Relaxed structures: WS2 on Mo0.5W0.5S2

In the stack, the two sheets are strained by up to about 3% to share a cell.

The stack (Mo6S50W19), relaxed in r2SCAN+rVV10:
75
Lattice="11.2219 0 0 5.6105 9.7187 0 0 0 23.6422" pbc="T T F"
S 7.479 0.004 7.021
S 4.678 1.616 7.02
S 10.284 1.624 7.021
S 7.484 3.235 7.019
S 13.09 3.243 7.021
S 4.673 4.863 7.022
S 10.289 4.855 7.019
S 7.479 6.483 7.022
S 13.094 6.475 7.02
S 4.678 8.095 7.019
S 10.284 8.103 7.022
S 7.483 9.715 7.019
W 5.607 0.006 8.56
Mo 2.809 1.613 8.559
W 8.412 1.627 8.559
Mo 5.614 3.234 8.561
W 11.219 3.246 8.559
Mo 8.42 4.854 8.56
W 14.024 4.866 8.56
W 5.607 6.485 8.561
Mo 11.226 6.473 8.559
W 8.413 8.104 8.56
Mo 14.03 8.093 8.559
Mo 5.614 9.712 8.559
S 7.477 0.007 10.098
S 4.679 1.614 10.102
S 10.285 1.626 10.091
S 1.871 3.242 10.096
S 7.485 3.238 10.101
S 4.673 4.863 10.101
S 10.292 4.857 10.1
S 7.478 6.483 10.1
S 13.094 6.475 10.103
S 4.674 8.094 10.099
S 10.284 8.102 10.1
S 7.483 9.71 10.097
S 2.038 0.672 13.498
S 10.237 1.414 13.501
S 7.215 2.161 13.494
S 4.194 2.913 13.492
S 12.392 3.66 13.496
S 9.37 4.405 13.495
S 6.352 5.153 13.492
S 14.554 5.902 13.492
S 11.531 6.648 13.492
S 8.511 7.398 13.493
S 5.493 8.144 13.497
S 13.691 8.89 13.495
S 10.669 9.64 13.492
W 0.311 0.17 15.081
W 8.51 0.917 15.081
W 5.489 1.665 15.078
W 2.468 2.414 15.08
W 10.667 3.161 15.08
W 7.646 3.908 15.079
W 4.626 4.656 15.079
W 12.826 5.403 15.079
W 9.805 6.151 15.078
W 6.785 6.898 15.079
W 14.985 7.645 15.079
W 11.963 8.393 15.077
W 8.943 9.141 15.078
S 2.036 0.669 16.664
S 10.237 1.415 16.664
S 7.216 2.164 16.663
S 4.194 2.911 16.663
S 12.395 3.659 16.664
S 9.373 4.406 16.663
S 6.353 5.154 16.664
S 14.552 5.902 16.663
S 11.532 6.65 16.664
S 8.51 7.397 16.663
S 5.49 8.145 16.663
S 13.689 8.892 16.664
S 10.668 9.639 16.663
